Relaxed structures from a DFT study of a free-standing (100) film of 9 cation layers cut from rock salt (Fm-3m) AlN; bare

They can include metastable forms, forms that only their symmetry keeps from distorting, and reference structures, such as a clean host or a free molecule. Many lattices were held, and may come from another functional. Learned potentials proposed many of the starting structures, and made any amorphous part.

A film (9 Al and 9 N atoms), relaxed in r2SCAN+rVV10:
18
Lattice="2.8496 0 0 0 2.8496 0 0 0 30.2" pbc="T T F"
N 0.024 2.845 6.993
Al 1.448 1.42 7.064
Al 0.024 2.845 9.045
N 1.448 1.42 9.056
Al 1.448 1.42 11.068
N 0.024 2.845 11.066
N 1.449 1.42 13.084
Al 0.024 2.845 13.084
Al 1.449 1.42 15.1
N 0.024 2.845 15.1
N 1.449 1.421 17.116
Al 0.024 2.845 17.116
Al 1.449 1.421 19.131
N 0.025 2.845 19.133
N 1.449 1.421 21.144
Al 0.025 2.846 21.155
Al 1.45 1.421 23.136
N 0.025 2.846 23.207
